Relaxed structures: Fm-3m NaBr(110) on P4/mmm K2PdCl4(201)

3 cells of NaBr(110) on 1 of K2PdCl4(201), with [1-1-2] along [010]; the film is strained by +4.4% and −2.9% in the plane and −0.6% along its normal. The learned potential PET-MAD placed the film on the substrate, for up to three pairs of terminations. DFT then relaxed up to 6 Å on each side of the interface, with the rest of the substrate held and the rest of the film rigid, and the same atoms of each slab alone.

The strained slab of Fm-3m NaBr(110) alone (27 Br and 27 Na atoms), relaxed in r2SCAN+rVV10:
54
Lattice="7.0043 0 0 0 10.6497 0 0 0 30.24" pbc="T T F"
Br 4.52 2.978 6.806
Br 6.854 6.53 6.8
Br 2.183 10.078 6.803
Na 6.852 1.202 7.033
Na 2.185 4.758 7.028
Na 4.515 8.304 7.031
Na 3.35 1.206 8.805
Na 5.689 4.762 8.802
Na 1.015 8.309 8.808
Br 1.017 2.984 8.941
Br 3.349 6.532 8.946
Br 5.684 10.078 8.944
Na 6.849 1.218 11.018
Br 4.52 2.981 10.975
Na 2.184 4.758 11.019
Br 6.85 6.533 10.974
Na 4.516 8.309 11.019
Br 2.179 10.086 10.974
Na 3.346 1.212 13.055
Br 1.011 2.987 13.055
Na 5.681 4.762 13.055
Br 3.346 6.537 13.055
Na 1.011 8.311 13.055
Br 5.681 10.086 13.055
Na 6.848 1.212 15.125
Br 4.513 2.987 15.125
Na 2.178 4.762 15.125
Br 6.848 6.537 15.125
Na 4.513 8.311 15.125
Br 2.178 10.086 15.125
Na 3.346 1.212 17.194
Br 1.011 2.987 17.194
Na 5.681 4.762 17.194
Br 3.346 6.537 17.194
Na 1.011 8.311 17.194
Br 5.681 10.086 17.194
Na 6.848 1.212 19.234
Na 2.179 4.762 19.234
Na 4.513 8.311 19.234
Br 4.516 2.985 19.278
Br 6.85 6.535 19.278
Br 2.181 10.085 19.278
Br 1.018 2.984 21.301
Br 3.352 6.534 21.301
Br 5.687 10.084 21.301
Na 3.356 1.215 21.43
Na 5.691 4.765 21.43
Na 1.022 8.315 21.43
Na 6.854 1.208 23.206
Na 2.185 4.758 23.206
Na 4.52 8.308 23.206
Br 4.523 2.985 23.44
Br 6.858 6.535 23.44
Br 2.188 10.085 23.44
